Relaxed structures: P63/mmc Na3As(10-10) on R3m GeTe(11-20)

3 cells of Na3As(10-10) on 5 of GeTe(11-20), with [1-21-3] along [4-40-1]; the film is strained by +0.6% and −4.0% in the plane and +1.5% along its normal. The learned potential PET-MAD placed the film on the substrate, for up to three pairs of terminations. DFT then relaxed up to 6 Å on each side of the interface, with the rest of the substrate held and the rest of the film rigid, and the same atoms of each slab alone.

The interface (36 As, 55 Ge, 108 Na and 55 Te atoms), relaxed in r2SCAN+rVV10:
254
Lattice="-8.358 6.0019 0 -4.8815 -12.0039 0 0 0 64" pbc="T T F"
Te -5.096 -9.243 7.441
Te -9.135 -3.241 7.441
Te -4.815 -3.241 7.441
Te -8.854 2.761 7.441
Te -4.534 2.761 7.441
Ge -9.22 -5.934 7.71
Ge -4.9 -5.934 7.71
Ge -8.939 0.068 7.71
Ge -4.619 0.068 7.71
Ge -0.3 0.068 7.71
Ge -7.121 -9.067 9.321
Ge -11.16 -3.065 9.321
Ge -6.84 -3.065 9.321
Ge -2.521 -3.065 9.321
Ge -6.559 2.937 9.321
Te -11.437 -6.221 9.514
Te -7.117 -6.221 9.514
Te -2.798 -6.221 9.514
Te -6.836 -0.219 9.514
Te -2.517 -0.219 9.514
Te -5.059 -9.209 11.707
Te -9.098 -3.207 11.707
Te -4.778 -3.207 11.707
Te -8.817 2.794 11.707
Te -4.497 2.794 11.707
Ge -4.968 -11.926 11.786
Ge -9.007 -5.924 11.786
Ge -4.687 -5.924 11.786
Ge -8.726 0.078 11.786
Ge -4.406 0.078 11.786
Ge -6.919 -9.016 13.771
Te -11.387 -6.209 13.771
Te -7.068 -6.209 13.771
Te -2.748 -6.209 13.771
Ge -10.958 -3.014 13.771
Ge -6.638 -3.014 13.771
Ge -2.319 -3.014 13.771
Te -6.787 -0.207 13.771
Te -2.467 -0.207 13.771
Ge -6.358 2.988 13.771
Te -5.049 -9.21 15.859
Ge -8.939 -6.015 15.859
Ge -4.619 -6.015 15.859
Te -9.087 -3.208 15.859
Te -4.768 -3.208 15.859
Ge -8.658 -0.013 15.859
Ge -4.338 -0.013 15.859
Ge -0.019 -0.013 15.859
Te -8.806 2.794 15.859
Te -4.487 2.794 15.859
Ge -6.919 -9.016 17.947
Te -11.387 -6.209 17.947
Te -7.068 -6.209 17.947
Te -2.748 -6.209 17.947
Ge -10.958 -3.014 17.947
Ge -6.638 -3.014 17.947
Ge -2.319 -3.014 17.947
Te -6.787 -0.207 17.947
Te -2.467 -0.207 17.947
Ge -6.358 2.988 17.947
Te -5.049 -9.21 20.036
Ge -8.939 -6.015 20.036
Ge -4.619 -6.015 20.036
Te -9.087 -3.208 20.036
Te -4.768 -3.208 20.036
Ge -8.658 -0.013 20.036
Ge -4.338 -0.013 20.036
Ge -0.019 -0.013 20.036
Te -8.806 2.794 20.036
Te -4.487 2.794 20.036
Ge -6.919 -9.016 22.124
Te -11.387 -6.209 22.124
Te -7.068 -6.209 22.124
Te -2.748 -6.209 22.124
Ge -10.958 -3.014 22.124
Ge -6.638 -3.014 22.124
Ge -2.319 -3.014 22.124
Te -6.787 -0.207 22.124
Te -2.467 -0.207 22.124
Ge -6.358 2.988 22.124
Ge -4.424 0.044 24.079
Ge -0.114 0.069 24.069
Te -4.478 2.783 24.145
Te -5.042 -9.209 24.17
Ge -8.983 -5.986 24.172
Ge -4.608 -5.962 24.219
Te -9.098 -3.22 24.214
Ge -8.82 -0.04 24.158
Te -8.828 2.755 24.165
Te -4.829 -3.25 24.282
Ge -2.357 -3.09 26.244
Ge -7.048 -9.061 26.315
Te -11.518 -6.234 26.331
Te -7.217 -6.225 26.335
Te -6.773 -0.293 26.309
Te -2.449 -0.241 26.329
Ge -6.529 2.885 26.262
Ge -11.053 -2.987 26.403
Te -2.7 -6.204 26.466
Ge -6.749 -3.207 26.573
Ge -9.339 -5.941 28.107
Ge -4.572 -0.104 28.139
Ge -8.804 0.082 28.122
Ge -0.295 0.148 28.247
Te -4.562 2.578 28.154
Te -8.793 2.782 28.166
Te -5.108 -9.192 28.319
Te -9.254 -3.296 28.478
Te -4.912 -3.284 28.634
Na -7.471 -7.678 29.663
Ge -5.368 -5.73 29.779
Na -2.303 -4.408 30.248
Na -6.404 3.455 30.36
Na -11.464 -2.542 31.183
Na -7.426 -0.52 31.191
Na -2.975 1.426 31.407
Na -10.018 -5.194 31.479
Na -1.134 -1.169 31.486
Na -5.692 -3.017 31.714
As -4.321 -5.782 31.863
As -8.918 -7.855 32
As -8.396 2.126 31.973
As -4.598 -10.836 32.81
Na -6.002 -8.286 32.845
As -8.58 -2.812 32.96
As -4.136 -0.837 32.999
Na -7.419 -5.516 33.144
Na -5.617 1.702 33.057
Na -9.829 -0.199 33.172
Na -2.712 -3.347 33.308
Na -6.758 4.566 33.322
Na -10.824 -3.775 34.437
Na -1.94 0.267 34.446
Na -6.456 -1.664 34.501
Na -4.446 -5.778 34.739
Na -8.766 -7.936 34.762
Na -8.319 2.156 34.773
Na -5.34 -9.4 36.121
Na -12.358 -6.1 36.12
Na -7.945 -4.099 36.12
Na -3.531 -2.098 36.12
Na -9.285 -1.397 36.121
Na -4.872 0.604 36.121
As -6.64 -6.748 36.173
As -2.227 -4.747 36.173
As -6.171 3.255 36.173
As -10.821 -3.75 37.539
As -6.407 -1.749 37.539
As -1.994 0.251 37.539
Na -8.177 -9.098 37.589
Na -3.764 -7.097 37.589
Na -9.518 -6.4 37.589
Na -5.105 -4.399 37.589
Na -7.709 0.905 37.589
Na -9.05 3.603 37.589
Na -4.67 -10.751 39.04
Na -8.615 -2.748 39.04
Na -4.202 -0.748 39.04
Na -6.641 -6.745 39.073
Na -2.228 -4.745 39.073
Na -6.173 3.258 39.073
Na -10.151 -5.099 40.523
Na -5.738 -3.099 40.523
Na -11.492 -2.397 40.524
Na -1.325 -1.098 40.523
Na -7.078 -0.397 40.524
Na -2.665 1.604 40.524
As -8.846 -7.748 40.576
As -4.433 -5.748 40.576
As -8.378 2.255 40.576
As -4.669 -10.752 41.941
As -8.614 -2.75 41.941
As -4.201 -0.749 41.941
Na -5.971 -8.098 41.991
Na -7.312 -5.399 41.992
Na -2.899 -3.399 41.992
Na -9.915 -0.095 41.991
Na -5.502 1.906 41.991
Na -6.843 4.604 41.992
Na -10.821 -3.749 43.443
Na -6.408 -1.748 43.443
Na -1.995 0.253 43.443
Na -8.848 -7.746 43.476
Na -4.435 -5.745 43.476
Na -8.38 2.258 43.476
Na -5.34 -9.4 44.926
Na -12.358 -6.1 44.925
Na -7.945 -4.099 44.925
Na -3.531 -2.098 44.925
Na -9.285 -1.397 44.926
Na -4.872 0.604 44.926
As -6.64 -6.748 44.979
As -2.227 -4.747 44.979
As -6.171 3.255 44.979
As -10.821 -3.75 46.344
As -6.407 -1.749 46.344
As -1.994 0.251 46.344
Na -8.177 -9.098 46.394
Na -3.764 -7.097 46.394
Na -9.518 -6.4 46.394
Na -5.105 -4.399 46.394
Na -7.709 0.905 46.394
Na -9.05 3.603 46.394
Na -4.67 -10.751 47.845
Na -8.615 -2.748 47.845
Na -4.202 -0.748 47.845
Na -6.641 -6.745 47.879
Na -2.228 -4.745 47.879
Na -6.173 3.258 47.879
Na -10.151 -5.099 49.328
Na -5.738 -3.099 49.328
Na -11.492 -2.397 49.329
Na -1.325 -1.098 49.328
Na -7.078 -0.397 49.329
Na -2.665 1.604 49.329
As -8.846 -7.748 49.381
As -4.433 -5.748 49.381
As -8.378 2.255 49.381
As -4.669 -10.752 50.747
As -8.614 -2.75 50.747
As -4.201 -0.749 50.747
Na -5.971 -8.098 50.797
Na -7.312 -5.399 50.797
Na -2.899 -3.399 50.797
Na -9.915 -0.095 50.797
Na -5.502 1.906 50.797
Na -6.843 4.604 50.797
Na -10.818 -3.764 52.188
Na -6.405 -1.763 52.188
Na -1.992 0.237 52.188
Na -8.846 -7.752 52.337
Na -4.433 -5.751 52.337
Na -8.378 2.252 52.337
Na -5.329 -9.4 53.687
Na -12.371 -6.11 53.688
Na -7.958 -4.11 53.688
Na -3.545 -2.109 53.688
Na -9.274 -1.398 53.687
Na -4.861 0.603 53.687
As -6.64 -6.751 53.906
As -2.227 -4.75 53.906
As -6.172 3.252 53.906
As -10.818 -3.755 55.045
As -6.405 -1.755 55.045
As -1.992 0.246 55.045
Na -8.113 -9.127 55.187
Na -3.7 -7.126 55.187
Na -9.581 -6.382 55.187
Na -5.167 -4.382 55.187
Na -7.645 0.876 55.187
Na -9.112 3.621 55.187
Na -4.667 -10.763 56.58
Na -8.612 -2.76 56.58
Na -4.199 -0.76 56.58

The strained slab of P63/mmc Na3As(10-10) alone (36 As and 108 Na atoms), relaxed in r2SCAN+rVV10:
144
Lattice="-8.358 6.0019 0 -4.8815 -12.0039 0 0 0 40.32" pbc="T T F"
Na -6.652 -6.779 7.04
Na -2.239 -4.779 7.04
Na -6.184 3.224 7.04
Na -10.1 -5.141 8.432
Na -5.686 -3.14 8.432
Na -11.564 -2.396 8.433
Na -1.273 -1.139 8.432
Na -7.151 -0.395 8.433
Na -2.738 1.606 8.433
As -8.86 -7.772 8.574
As -4.447 -5.771 8.574
As -8.392 2.231 8.574
As -4.681 -10.769 9.714
As -8.626 -2.767 9.714
As -4.213 -0.766 9.714
Na -5.995 -8.126 9.935
Na -7.313 -5.414 9.928
Na -2.9 -3.414 9.928
Na -9.94 -0.123 9.935
Na -5.527 1.878 9.935
Na -6.845 4.589 9.928
Na -10.832 -3.767 11.283
Na -6.419 -1.766 11.283
Na -2.006 0.234 11.283
Na -8.86 -7.768 11.43
Na -4.446 -5.768 11.43
Na -8.391 2.235 11.43
Na -5.352 -9.416 12.822
Na -12.37 -6.116 12.82
Na -7.957 -4.115 12.82
Na -3.543 -2.114 12.82
Na -9.297 -1.413 12.822
Na -4.884 0.588 12.822
As -6.652 -6.764 12.874
As -2.239 -4.763 12.874
As -6.184 3.239 12.874
As -10.833 -3.766 14.239
As -6.419 -1.765 14.239
As -2.006 0.235 14.239
Na -8.189 -9.114 14.289
Na -3.776 -7.113 14.289
Na -9.53 -6.416 14.289
Na -5.117 -4.415 14.289
Na -7.721 0.889 14.289
Na -9.062 3.587 14.289
Na -4.682 -10.767 15.74
Na -8.627 -2.764 15.74
Na -4.213 -0.764 15.74
Na -6.653 -6.761 15.774
Na -2.24 -4.761 15.774
Na -6.185 3.242 15.774
Na -10.163 -5.115 17.223
Na -5.75 -3.115 17.223
Na -11.504 -2.413 17.224
Na -1.337 -1.114 17.223
Na -7.09 -0.413 17.224
Na -2.677 1.588 17.224
As -8.858 -7.764 17.276
As -4.445 -5.764 17.276
As -8.39 2.239 17.276
As -4.681 -10.768 18.642
As -8.626 -2.766 18.642
As -4.213 -0.765 18.642
Na -5.982 -8.114 18.692
Na -7.324 -5.415 18.692
Na -2.911 -3.415 18.692
Na -9.927 -0.111 18.692
Na -5.514 1.89 18.692
Na -6.856 4.588 18.692
Na -10.833 -3.765 20.143
Na -6.42 -1.764 20.143
Na -2.007 0.237 20.143
Na -8.86 -7.762 20.176
Na -4.447 -5.761 20.176
Na -8.392 2.242 20.176
Na -5.352 -9.416 21.627
Na -12.37 -6.116 21.625
Na -7.957 -4.115 21.625
Na -3.543 -2.114 21.625
Na -9.297 -1.413 21.627
Na -4.884 0.588 21.627
As -6.652 -6.764 21.679
As -2.239 -4.763 21.679
As -6.184 3.239 21.679
As -10.833 -3.766 23.044
As -6.419 -1.765 23.044
As -2.006 0.235 23.044
Na -8.189 -9.114 23.094
Na -3.776 -7.113 23.094
Na -9.53 -6.416 23.094
Na -5.117 -4.415 23.094
Na -7.721 0.889 23.094
Na -9.062 3.587 23.094
Na -4.682 -10.767 24.545
Na -8.627 -2.764 24.545
Na -4.213 -0.764 24.545
Na -6.653 -6.761 24.579
Na -2.24 -4.761 24.579
Na -6.185 3.242 24.579
Na -10.163 -5.115 26.028
Na -5.75 -3.115 26.028
Na -11.504 -2.413 26.029
Na -1.337 -1.114 26.028
Na -7.09 -0.413 26.029
Na -2.677 1.588 26.029
As -8.858 -7.764 26.081
As -4.445 -5.764 26.081
As -8.39 2.239 26.081
As -4.681 -10.768 27.447
As -8.626 -2.766 27.447
As -4.213 -0.765 27.447
Na -5.982 -8.114 27.497
Na -7.324 -5.415 27.497
Na -2.911 -3.415 27.497
Na -9.927 -0.111 27.497
Na -5.514 1.89 27.497
Na -6.856 4.588 27.497
Na -10.83 -3.78 28.888
Na -6.417 -1.779 28.888
Na -2.004 0.221 28.888
Na -8.858 -7.768 29.037
Na -4.445 -5.767 29.037
Na -8.39 2.236 29.037
Na -5.341 -9.416 30.387
Na -12.383 -6.126 30.388
Na -7.97 -4.126 30.388
Na -3.557 -2.125 30.388
Na -9.286 -1.413 30.387
Na -4.873 0.587 30.387
As -6.652 -6.767 30.606
As -2.239 -4.766 30.606
As -6.184 3.236 30.606
As -10.83 -3.771 31.746
As -6.417 -1.771 31.746
As -2.004 0.23 31.746
Na -8.125 -9.143 31.887
Na -3.712 -7.142 31.887
Na -9.592 -6.398 31.887
Na -5.179 -4.398 31.887
Na -7.657 0.86 31.887
Na -9.124 3.605 31.887
Na -4.679 -10.779 33.28
Na -8.624 -2.776 33.28
Na -4.211 -0.776 33.28
